Relaxed structures from a DFT study of these cases, among others:
- the reaction Al(C2H5)2* + F* + C2H6(g) → Al(C2H5)3* + HF(g) at a top Al atom (originally bonded to 4 F and 2 O) on amorphous AlOF
- the reaction Al(C2H5)3* → Al vacancy + Al(C2H5)3(g) at a top Al atom (originally bonded to 4 F and 2 O) on amorphous AlOF
- the reaction Al* + 3 F* → Al vacancy + AlF3(g) at a top Al atom (originally bonded to 4 F and 2 O) on amorphous AlOF
- the reaction Al* + 3 F* + 3 C2H6(g) → Al vacancy + Al(C2H5)3(g) + 3 HF(g) at a top Al atom (originally bonded to 4 F and 2 O) on amorphous AlOF
- the vacancy left by removing a top Al atom (originally bonded to 4 F and 2 O) and 3 F on amorphous AlOF
- gaseous Al(C2H5)3
- the reaction Al(C2H5)2* + F* + Zn(C2H5)2(g) → Al(C2H5)3* + ZnF(C2H5)(g) at a top Al atom (originally bonded to 4 F and 2 O) on amorphous AlOF
- the reaction Al* + 3 F* + 3 Zn(C2H5)2(g) → Al vacancy + Al(C2H5)3(g) + 3 ZnF(C2H5)(g) at a top Al atom (originally bonded to 4 F and 2 O) on amorphous AlOF

They can include metastable forms and reference structures, such as a clean host or a free molecule. Learned potentials proposed many of the starting structures, and made any amorphous part.

A slab (Al36C6F33H15O36), relaxed in r2SCAN+rVV10 with the first 50 atoms held:
126
Lattice="11.8 0 0 0 11.8 0 0 0 30" pbc="T T F"
F 10.697 7.894 6
F 9.956 0.698 6.312
F 0.081 10.541 6.388
F 7.578 2.884 6.626
F 10.168 3.12 6.922
Al 11.182 9.065 7.038
F 0.736 4.896 7.112
F 4.406 11.67 7.09
F 0.494 1.266 7.216
F 5.581 4.692 7.21
Al 8.903 1.732 7.39
Al 10.992 11.716 7.613
F 3.149 5.864 7.743
O 7.801 0.434 7.751
O 10.007 10.14 7.834
Al 11.315 3.894 7.93
F 7.989 8.231 7.868
F 2.638 10.022 7.952
Al 6.657 3.512 8.078
O 0.449 8.503 8.326
O 5.63 2.116 8.474
Al 1.987 4.706 8.517
Al 3.735 11.307 8.586
O 10.121 1.186 8.706
Al 4.669 5.369 8.722
Al 6.506 0.613 8.793
F 8.25 3.054 8.789
O 0.904 3.211 8.783
F 10.396 4.955 8.819
Al 1.187 1.349 8.881
O 0.516 11.398 8.9
O 2.969 1.115 9.017
O 3.532 3.892 8.958
O 5.281 7.063 9.12
Al 8.951 9.459 9.069
Al 6.886 7.761 9.151
Al 1.305 9.852 9.228
F 1.041 6.029 9.378
O 5.343 11.234 9.398
Al 4.187 2.355 9.492
O 6.14 4.533 9.494
Al 11.675 7.544 9.806
O 9.956 8.141 9.762
O 7.263 9.385 9.835
O 7.86 6.577 10.014
F 2.766 10.49 10.148
Al 9.255 0.782 10.188
F 3.42 5.972 10.242
F 9.342 10.8 10.253
O 7.462 0.971 10.381
F 0.812 1.429 10.614
O 0.819 8.846 10.719
Al 4.539 7.2 10.802
Al 5.936 10.307 10.798
Al 7.072 5.233 11.034
O 4.92 1.981 11.053
Al 9.267 7.035 11.092
O 4.897 8.892 11.098
O 11.021 6.385 11.209
Al 6.676 2.18 11.454
F 2.475 3.354 11.52
O 10.078 1.154 11.624
O 7.414 3.659 11.667
O 5.585 6.102 11.722
F 0.011 3.474 11.788
O 4.767 11.12 12.071
F 2.68 1.01 12.165
Al 1.173 2.131 12.153
F 7.198 10.507 12.181
Al 11.648 5.171 12.344
O 8.242 6.068 12.34
O 9.197 8.294 12.393
Al 0.74 9.316 12.396
Al 3.932 9.572 12.521
Al 4.53 1.046 12.59
O 3.597 7.628 12.667
Al 10.681 0.177 12.862
O 1.544 5.362 12.854
O 2.226 10.149 12.897
O 11.09 10.183 12.938
O 6.376 1.256 12.989
Al 2.921 4.089 13.113
O 0.513 0.788 13.19
F 0.861 7.814 13.246
F 4.164 2.81 13.34
Al 5.028 6.514 13.32
Al 9.382 9.695 13.383
H 10.071 2.65 13.52
H 9.525 5.015 13.483
Al 8.062 7.355 13.541
Al 7.346 11.731 13.482
O 9.09 11.476 13.643
F 1.728 2.928 13.749
Al 2.356 6.716 13.663
Al 1.967 11.673 13.839
C 10.491 4.711 13.92
O 3.799 5.41 13.864
H 7.194 3.948 14.087
O 6.309 7.412 14.062
F 4.794 9.443 14.099
F 3.635 0.432 14.169
C 10.506 3.23 14.338
O 8.12 9.038 14.428
H 11.506 2.875 14.567
H 10.897 5.401 14.675
F 6.556 10.974 14.808
Al 6.395 9.068 14.93
F 8.796 6.647 15.013
H 9.916 2.979 15.237
C 7.319 4.038 15.175
F 2.26 7.165 15.254
F 1.412 11.241 15.335
H 7.872 1.944 15.503
H 6.52 4.71 15.522
H 6.136 2.239 15.615
Al 9.008 4.949 15.557
C 7.117 2.667 15.838
F 6.058 8.877 16.524
H 0.25 4.569 16.555
H 11.674 6.282 16.704
H 7.21 2.719 16.925
C 10.003 4.956 17.236
C 11.497 5.301 17.154
H 9.875 3.992 17.741
H 9.5 5.68 17.891
H 0.171 5.32 18.137
